Relaxed structures: amorphous As47S53

A learned potential made each cell by melting and quenching, and DFT then relaxed it at 0 K.

A cell of the glass, with its volume free (As46S52), relaxed in r2SCAN+rVV10:
98
Lattice="13.6158 0 0 0 13.6158 0 0 0 13.6158" pbc="T T T"
S 3.651 3.683 0.015
S 10.129 5.103 0.11
As 1.004 11.112 0.344
S 3.688 0.438 0.626
As 13.47 1.015 0.791
S 11.52 2.125 1.047
S 7.644 11.215 1.305
As 2.793 6.16 1.353
S 6.41 1.988 1.513
As 10.542 7.829 1.784
As 4.068 2.342 1.851
As 0.485 4.967 1.93
As 1.319 2.636 2.02
As 7.982 7.802 2.008
As 8.661 13.151 1.982
As 9.72 4.537 2.273
S 7.731 5.619 2.523
S 2.978 8.164 2.503
S 0.55 10.984 2.575
S 10.798 12.62 2.61
S 4.047 5.2 2.984
As 13.596 8.897 3.047
S 10.961 6.148 3.216
As 5.555 13.078 3.364
S 11.301 9.201 3.564
As 0.121 1.781 4.034
As 4.308 7.207 4.078
S 7.725 13.054 4.069
S 4.577 11.194 4.266
As 10.597 11.172 4.302
S 1.462 13.545 4.256
S 4.873 1.001 4.916
S 8.223 8.235 5.082
S 0.713 8.958 5.198
As 10.209 1.723 5.343
S 0.966 3.302 5.421
S 11.159 3.767 5.648
As 2.626 6.292 5.667
As 2.944 0.368 5.871
S 4.294 4.771 6.135
As 3.379 11.525 6.097
As 6.974 9.685 6.299
S 7.761 5.256 6.362
As 9.409 6.859 6.38
As 13.146 10.485 6.441
S 11.47 0.381 6.609
S 8.491 1.884 6.984
As 12.893 3.305 7.049
S 11.551 8.951 6.958
S 8.539 11.155 6.988
S 3.174 7.486 7.531
S 13.221 5.471 7.619
As 8.779 3.991 7.907
S 4.73 11.615 7.973
As 5.843 0.036 8.052
As 2.907 2.638 8.211
As 4.564 5.794 8.159
S 6.784 8.525 8.211
As 10.073 10.038 8.286
S 0.947 10.077 8.254
As 10.225 0.797 8.617
As 8.857 7.859 8.626
As 0.91 12.285 8.762
S 4.384 1.248 9.334
S 1.097 1.824 9.341
S 6.997 3.578 9.271
S 3.075 4.516 9.45
S 11.006 2.465 9.582
S 12.445 12.315 9.772
As 13.411 5.102 9.873
S 6.886 13.582 10.091
As 8.505 11.961 10.243
S 3.505 9.359 10.432
S 0.608 7.134 10.466
S 11.313 5.758 10.639
As 7.657 5.219 10.694
S 11.239 9.142 10.85
S 5.779 6.496 11.038
As 4.239 11.442 10.954
As 13.02 10.532 11.117
As 1.888 12.277 11.073
As 2.018 1.166 11.341
S 7.496 10.251 11.377
As 12.387 7.374 11.828
As 5.1 2.989 12.047
S 13.505 1.312 12.172
S 9.404 12.761 12.17
As 3.547 8.814 12.639
As 7.24 4.005 12.824
As 11.721 3.655 12.955
As 8.935 10.689 13.08
S 4.295 10.839 13.216
S 12.472 11.217 13.228
As 5.756 0.85 13.309
S 0.05 4.842 13.343
As 6.085 6.206 13.274
S 7.896 7.62 13.34
S 1.306 8.932 13.339

A cell of the glass, with its volume free (As48S54), relaxed in r2SCAN+rVV10:
102
Lattice="13.8378 0 0 0 13.8378 0 0 0 13.8378" pbc="T T T"
As 0.32 5.014 0.025
S 2.574 8.142 0.034
As 8.332 11.536 0.056
S 5.567 6.557 0.529
S 7.998 9.393 0.95
As 5.514 3.32 1.149
As 8.827 6.06 1.222
S 3.079 0.707 1.425
As 5.35 0.808 1.383
As 11.224 5.469 1.636
S 4.369 11.406 1.853
S 0.441 4.576 2.253
As 2.168 10.914 2.359
As 4.877 7.17 2.632
S 13.483 13.485 2.663
As 1.434 6.517 2.893
S 10.909 1.984 3.085
As 9.407 0.23 3.242
S 7.799 1.862 3.229
S 11.698 7.068 3.235
S 3.426 5.523 3.264
As 5.642 10.171 3.277
As 8.47 6.956 3.517
S 7.383 11.636 3.572
As 5.847 0.799 3.821
As 13.008 1.569 3.775
S 6.396 6.022 3.84
As 1.566 12.963 3.831
S 2.531 9.434 3.992
S 9.211 4.966 4.324
S 4.67 2.628 4.427
As 11.396 5.456 4.783
S 0.581 6.389 5.006
As 9.996 9.927 5.096
As 4.083 10.648 5.198
S 11.07 11.924 5.332
S 0.609 11.719 5.406
As 9.5 13.49 5.704
As 7.41 12.052 5.799
S 12.559 0.796 5.904
As 11.892 8.752 6.334
As 2.396 6.482 6.355
S 4.9 8.945 6.407
S 2.146 0.928 6.544
As 4.24 0.069 6.642
S 10.937 6.735 6.611
As 4.728 2.552 6.7
S 8.392 10.207 6.654
S 6.957 2.936 6.955
As 12.649 2.772 7.111
S 10.337 3.19 7.215
S 1.873 4.441 7.267
As 0.817 13.081 7.256
As 7.768 5.779 7.825
S 1.47 7.773 7.991
S 2.392 11.629 8.061
As 7.726 1.222 8.222
S 5.594 6.342 8.218
As 4.262 9.583 8.526
S 13.097 10.885 8.58
As 13.669 6.302 8.657
As 11.424 9.361 8.732
S 8.749 7.613 8.774
S 5.582 11.386 8.915
As 3.928 13.018 8.971
S 13.153 1.933 9.055
As 9.645 2.565 9.231
As 2.765 4.696 9.351
S 9.247 12.625 9.491
As 11.241 0.3 9.598
As 5.828 8.006 9.742
S 2.86 2.468 9.806
S 8.087 4.617 9.813
S 6.234 0.842 9.863
S 12.496 7.761 9.981
As 12.476 12.056 10.4
S 0.844 5.316 10.462
As 9.436 6.403 10.594
As 8.678 10.894 10.773
As 4.912 2.491 10.862
S 0.481 13.24 10.909
S 4.203 7.258 11.186
S 2.998 10.731 11.563
As 11.852 3.29 11.798
As 1.654 8.914 11.894
S 8.036 7.45 12.001
As 11.227 0.829 12.075
S 6.931 11.583 12.128
S 4.359 0.755 12.2
S 8.987 1.013 12.16
S 10.122 11.151 12.571
As 1.429 12.016 12.623
S 9.996 4.222 12.689
S 0.001 10.278 12.795
S 6.871 3.315 13.135
As 4.727 8.33 13.163
As 2.647 1.756 13.326
S 13.118 2.986 13.66
As 9.436 8.046 13.743
As 8.867 2.559 13.822
S 3.65 3.75 13.763
S 12.405 6.49 13.818

A cell of the glass, with its volume free (As46S52), relaxed in r2SCAN+rVV10:
98
Lattice="13.6825 0 0 0 13.6825 0 0 0 13.6825" pbc="T T T"
As 1.844 9.016 0.012
S 10.595 10.211 0.358
S 2.885 7.158 0.749
S 4.417 4.463 0.867
As 13.258 2.432 1.01
S 10.999 6.662 1.004
S 11.014 2.85 1.05
S 2.084 13.109 1.213
S 7.524 11.119 1.716
S 5.24 1.412 1.849
S 0.043 4.536 1.831
S 7.593 4.853 2.047
As 9.524 10.192 2.355
As 8.078 7.044 2.517
As 5.61 7.754 2.726
As 3.318 12.079 2.794
S 13.311 1.139 2.873
As 4.555 3.363 2.898
S 2.469 2.528 2.978
S 2.056 10.142 2.988
S 10.829 11.917 3.069
As 8.765 3.527 3.388
As 1.2 4.196 3.74
As 6.798 11.923 3.746
As 12.394 9.145 3.928
S 8.06 0.127 3.958
S 4.733 6.104 4.052
As 0.452 10.908 4.34
As 12.911 2.762 4.372
As 10.291 5.233 4.415
S 2.403 13.256 4.52
S 8.745 6.888 4.636
S 5.497 9.102 4.562
S 13.315 7.26 4.836
As 3.587 7.88 5.002
As 9.672 12.565 4.957
S 8.244 10.787 5.112
S 7.496 3.528 5.297
S 11.443 9.668 5.937
S 4.038 2.021 6.026
As 4.105 13.409 6.006
S 13.545 1.478 6.124
S 1.364 10.195 6.285
As 9.225 4.276 6.524
As 11.782 7.468 6.508
S 10.251 2.215 6.602
S 12.842 4.612 6.928
As 3.076 5.317 7.137
S 3.775 7.461 7.245
S 5.495 10.64 7.319
As 0.593 12.056 7.321
As 5.642 2.479 7.549
As 12.262 2.517 7.677
S 7.564 13.303 7.818
S 5.093 4.645 7.943
As 2.758 13.122 8.124
S 13.136 7.709 8.331
S 11.105 13.159 8.439
As 7.08 11.284 8.803
As 3.811 10.954 8.85
As 13.137 5.553 8.992
S 13.603 10.843 9.118
As 9.164 0.52 9.201
As 1.938 5.442 9.36
As 4.86 1.227 9.584
S 1.783 3.204 9.621
S 10.153 4.799 9.82
As 11.644 11.584 9.962
S 8.42 7.851 10.058
As 8.011 5.6 10.198
S 5.41 11.687 10.327
S 6.815 2.042 10.503
S 4.898 8.498 10.652
As 3.706 3.055 10.778
S 0.787 0.17 10.861
S 8.825 12.867 11.069
As 4.85 6.327 11.196
S 11.262 2.019 11.402
As 1.925 11.936 11.368
As 6.985 8.829 11.481
S 1.68 8.084 11.569
S 11.488 7.915 11.744
As 12.652 12.967 11.854
As 10.735 4.168 11.958
As 7.181 0.459 12.086
S 12.911 4.782 12.208
As 2.59 6.174 12.375
S 7.98 5.418 12.467
S 3.084 1.854 12.634
S 0.168 11.17 12.575
As 6.421 6.893 13.017
As 12.79 6.821 13.248
As 9.893 8.126 13.34
As 3.517 12.492 13.25
As 10.436 1.112 13.375
S 8.335 1.907 13.421
As 5.083 2.53 13.579
S 3.797 10.248 13.602

A cell of the glass, with its volume free (As48S54), relaxed in r2SCAN+rVV10:
102
Lattice="13.8993 0 0 0 13.8993 0 0 0 13.8993" pbc="T T T"
S 13.323 0.331 0.017
S 8.532 8.673 0.321
S 6.071 3.037 0.365
As 2.192 4.623 0.359
S 9.127 1.813 0.981
As 1.818 12.079 1.126
S 8.593 11.748 1.486
As 11.797 13.676 1.623
As 1.888 0.651 1.775
As 7.458 9.841 1.997
As 1.33 8.012 2.223
As 4.884 12.92 2.292
S 9.53 4.907 2.426
As 12.809 8.388 2.363
As 6.344 3.571 2.505
S 1.295 5.672 2.494
As 7.461 5.832 2.467
S 3.351 11.258 2.561
As 8.775 2.828 2.93
As 13.019 4.922 2.871
S 13.071 12.286 2.934
S 12.342 1.49 2.985
S 4.444 6.645 3.009
As 8.135 13.158 3.228
S 3.625 0.634 3.26
As 0.213 0.254 3.723
S 8.655 9.056 3.751
As 10.481 10.416 3.818
S 12.257 6.817 3.859
S 6.176 12.204 4.031
S 1.758 8.43 4.387
As 4.037 8.295 4.545
S 9.65 12.437 4.694
S 13.529 3.837 4.788
As 4.979 5.293 4.826
S 7.204 5.892 4.752
As 6.002 2.041 5.836
S 10.898 9.635 5.912
As 13.162 9.508 6.065
As 1.981 11.657 6.246
S 13.603 11.748 6.192
As 13.643 5.595 6.266
S 4.178 6.812 6.291
S 7.745 0.707 6.403
S 6.302 9.747 6.574
S 4.335 0.814 6.726
S 11.5 5.545 7.02
As 8.277 4.303 7.103
As 2.627 2.322 7.169
As 5.301 11.726 7.161
S 11.581 2.043 7.258
S 6.04 3.805 7.336
S 2.309 9.676 7.272
As 8.796 11.398 7.568
S 8.172 6.51 7.705
S 1.089 0.781 7.799
S 0.369 4.26 8.023
As 7.056 13.206 8.127
S 12.907 8.96 8.28
As 2.359 12.87 8.413
As 12.03 3.916 8.541
As 10.829 12.334 8.741
As 10.302 0.924 8.771
As 6.355 9.161 8.752
As 0.999 9.604 9.145
S 3.558 2.909 9.168
S 8.435 9.877 9.247
S 9.005 3.816 9.271
S 5.216 11.081 9.347
S 0.723 11.817 9.554
As 8.462 5.948 9.892
S 11.85 1.143 10.442
S 6.38 2.252 10.438
S 10.516 6.74 10.401
As 1.877 2.863 10.678
S 9.623 12.413 10.66
As 5.305 0.389 11.137
S 3.508 8.982 11.357
S 1.914 0.749 11.504
As 8.194 1.579 11.617
As 3.989 6.857 11.866
S 11.386 9.674 11.934
As 13.19 8.283 12.008
As 10.767 13.803 12.011
S 3.537 3.49 12.147
As 13.12 4.725 12.089
As 12.893 12.587 12.4
S 11.012 3.947 12.493
As 10.204 6.076 12.599
As 6.965 8.614 12.608
S 7.01 13.805 12.57
As 3.676 1.305 12.862
S 2.007 6.541 13.044
S 5.984 10.628 13.086
S 3.101 12.056 13.075
As 3.867 9.942 13.443
As 8.162 3.31 13.465
S 0.306 9.699 13.499
As 12.406 6.577 13.637
S 5.444 7.182 13.609
S 0.335 3.504 13.703
As 12.161 10.694 13.828

A cell of the glass, with its volume free (As46S52), relaxed in r2SCAN+rVV10:
98
Lattice="13.7301 0 0 0 13.7301 0 0 0 13.7301" pbc="T T T"
As 11.077 6.332 0.014
As 11.864 2.875 0.116
S 8.456 8.811 0.576
As 2.001 10.144 0.805
S 10.536 11.03 0.823
As 6.8 7.306 1.005
As 10.821 13.269 1.023
As 4.794 1.349 1.075
S 6.947 0.6 1.283
S 13.581 10.259 1.52
As 3.523 12.923 1.516
S 10.366 3.777 1.555
As 7.23 10.421 1.599
S 1.931 7.191 2.169
S 7.938 6.067 2.413
As 13.437 6.768 2.356
S 5.784 8.901 2.392
S 1.695 0.178 2.47
As 6.244 4.178 2.613
S 4.541 2.301 3.026
S 11.974 13.337 2.983
S 13.451 4.686 3.316
S 7.994 3.052 3.56
S 10.748 6.419 3.998
As 10.296 0.421 4.236
As 1.85 4.493 4.199
As 9.674 8.417 4.172
S 11.649 9.519 4.26
S 1.398 10.421 4.492
As 12.674 7.511 4.619
As 4.312 12.675 4.554
As 2.236 0.241 4.666
S 5.589 4.919 4.713
As 3.517 10.365 5.109
S 9.341 12.338 5.29
S 2.057 6.397 5.398
As 0.535 12.28 5.39
As 7.363 3.828 5.554
S 11.605 0.808 6.033
S 6.423 1.634 6.076
S 1.185 3.34 6.082
As 4.248 2.623 6.445
S 9.407 8.554 6.474
S 5.761 8.587 6.722
As 7.64 7.243 6.842
As 0.479 5.409 6.854
As 4.874 12.93 7.001
As 10.232 13.137 7.224
As 3.272 11.039 7.528
S 1.282 12.027 7.523
S 0.299 8.526 7.598
S 3.619 0.91 7.836
S 11.605 11.37 7.821
S 5.095 4.138 7.906
S 9.207 2.358 7.985
As 7.332 1.176 8.137
As 2.361 7.684 8.236
S 7.983 11.098 8.294
S 12.467 3.564 8.351
As 8.831 4.453 8.751
S 1.638 5.591 8.801
As 13.6 1.675 8.941
As 5.578 8.465 8.968
S 7.635 7.497 9.112
S 11.332 6.566 9.182
As 5.844 2.715 9.526
S 11.679 0.689 9.597
As 13.71 9.176 9.735
As 6.274 10.828 9.732
As 9.414 10.103 9.783
As 12.222 12.216 9.872
As 11.073 4.48 9.993
S 2.159 8.729 10.26
S 7.456 3.934 10.485
As 12.94 6.986 10.712
As 2.918 2.202 10.828
S 10.248 11.911 10.939
S 0.682 1.775 11.081
As 3.775 13.552 11.195
S 7.681 10.025 11.306
S 5.946 0.424 11.634
As 4.075 5.944 11.761
S 2.022 5.122 12.127
S 11.67 8.023 12.317
S 10.125 2.31 12.447
S 9.263 5.686 12.504
S 1.76 11.182 12.535
S 4.992 4.22 13.033
As 2.964 3.229 13.122
S 12.692 4.84 13.068
As 2.258 13.328 13.136
S 3.961 7.742 13.197
As 7.192 13.022 13.178
As 12.499 10.914 13.356
S 12.643 13.217 13.43
As 8.784 3.733 13.642
As 1.78 7.799 13.687
S 5.791 11.308 13.682

A cell of the glass, with its volume free (As48S54), relaxed in r2SCAN+rVV10:
102
Lattice="13.7998 0 0 0 13.7998 0 0 0 13.7998" pbc="T T T"
As 1.607 4.183 0.07
S 4.701 5.923 0.227
S 11.165 8.884 0.317
As 7.487 8.471 0.415
S 8.065 10.67 0.356
S 2.874 2.344 0.613
As 6.046 11.698 0.774
S 4.019 9.261 0.858
S 6.33 2.98 0.957
As 11.985 6.935 1.036
S 6.926 13.746 1.068
As 2.946 7.324 1.236
As 1.127 13.315 1.265
As 8.226 4.203 1.48
As 10.922 1.944 1.623
S 5.643 8.715 1.96
S 13.555 11.618 2.04
As 5.069 4.369 2.14
S 10.666 13.641 2.354
S 10.37 6.126 2.498
S 0.277 0.964 2.913
S 9.234 2.824 2.962
S 6.902 5.348 3.013
S 0.377 4.928 3.17
As 6.765 0.249 3.32
S 8.393 8.68 3.344
As 12.641 13.14 3.495
S 4.705 1.242 3.594
S 1.051 8.141 3.746
As 8.634 10.91 3.725
As 10.547 8.015 3.766
As 5.516 11.971 3.966
As 1.959 3.742 4.303
S 2.146 11.156 4.314
As 13.42 6.545 4.535
S 3.401 5.477 4.714
As 0.248 10.013 4.753
S 10.482 10.696 5.006
As 4.229 13.671 5.346
S 7.077 11.172 5.376
S 4.127 8.66 5.523
As 4.912 4.283 5.941
S 11.071 4.382 5.945
S 10.114 7.241 5.869
S 0.956 3.735 6.308
As 2.983 10.453 6.335
As 6.239 6.33 6.374
As 11.526 2.205 6.607
As 0.986 6.018 6.618
As 9.786 13.156 6.591
As 9.677 9.348 6.749
S 5.828 0.36 6.919
S 0.963 9.621 6.925
S 9.391 1.617 6.961
S 11.925 13.011 7.266
As 4.608 7.748 7.545
As 3.663 3.264 7.863
S 11.562 9.451 7.927
As 6.53 9.308 7.992
As 11.317 5.064 8.082
S 13.22 6.296 8.184
As 7.64 5.731 8.322
S 2.804 13.118 8.27
S 9.078 11.937 8.45
S 12.093 2.984 8.687
As 4.774 13.541 8.82
S 5.728 3.079 8.865
S 8.017 7.86 8.998
As 11.231 11.478 9.029
S 2.612 4.66 9.306
As 2.386 9.938 9.718
S 5.46 10.493 9.656
As 1.327 2.855 9.947
As 5.972 5.024 10.014
As 8.51 2.627 10.193
S 0.316 12.654 10.343
S 0.401 9.058 10.42
S 7.56 0.705 10.969
S 2.927 1.624 10.98
S 3.499 8.438 11.013
S 10.948 0.306 11.089
S 9.909 10.155 11.143
As 2.393 12.091 11.08
As 1.58 7.318 11.264
As 10.649 2.523 11.53
S 7.441 4.171 11.512
As 6.932 10.585 11.478
S 12.931 5.406 11.586
As 11.239 8.575 11.798
S 9.813 6.732 11.85
As 0.033 3.381 12.074
S 6.408 8.492 12.238
As 9.117 13.584 12.341
As 3.451 4.958 12.368
S 5.358 11.978 12.44
As 13.259 12.103 12.394
As 4.234 2.517 12.575
As 11.106 5.358 12.987
S 1.452 11.191 13.025
S 13.523 0.322 13.483
As 9.294 1.964 13.528
S 1.233 7.377 13.632
